Relaxed structures: Pnma Co2Si(001) on I-42d SiO2(100)

2 cells of Co2Si(001) on 1 of SiO2(100), with [100] along [010]; the film is strained by +1.8% and −0.3% in the plane and −0.3% along its normal. The learned potential PET-MAD placed the film on the substrate, for up to three pairs of terminations. DFT then relaxed up to 6 Å on each side of the interface, with the rest of the substrate held and the rest of the film rigid, and the same atoms of each slab alone.

The strained slab of Pnma Co2Si(001) alone (32 Co and 16 Si atoms), relaxed in r2SCAN+rVV10:
48
Lattice="4.8856 0 0 0 7.2981 0 0 0 25.6" pbc="T T F"
Co 4.716 1.214 6.448
Co 4.716 4.863 6.448
Si 2.197 1.214 6.614
Si 2.197 4.863 6.614
Co 3.417 3.038 7.407
Co 3.417 6.687 7.407
Co 1.024 3.038 7.707
Co 1.024 6.688 7.708
Si 4.725 1.214 8.635
Si 4.725 4.863 8.635
Co 2.379 1.214 8.91
Co 2.379 4.863 8.91
Co 4.026 3.038 9.776
Co 4.026 6.688 9.776
Si 1.718 3.038 10.039
Si 1.719 6.687 10.039
Co 0.561 1.214 10.853
Co 0.561 4.863 10.853
Co 3.002 1.214 11.294
Co 3.002 4.863 11.294
Si 4.191 3.037 12.067
Si 4.191 6.686 12.067
Co 1.6 3.04 12.348
Co 1.6 6.689 12.348
Co 4.813 1.209 13.255
Co 4.813 4.859 13.255
Si 2.219 1.212 13.536
Si 2.219 4.862 13.536
Co 3.388 3.038 14.293
Co 3.388 6.687 14.293
Co 0.943 3.038 14.734
Co 0.943 6.687 14.734
Si 4.694 1.213 15.545
Si 4.694 4.862 15.545
Co 2.391 1.213 15.823
Co 2.391 4.862 15.823
Co 4.042 3.037 16.662
Co 4.042 6.686 16.662
Si 1.69 3.039 16.919
Si 1.69 6.688 16.919
Co 0.549 1.213 17.827
Co 0.549 4.862 17.827
Co 3.026 1.212 18.191
Co 3.026 4.861 18.191
Si 4.309 3.038 18.94
Si 4.309 6.687 18.94
Co 1.778 3.035 19.097
Co 1.778 6.684 19.097
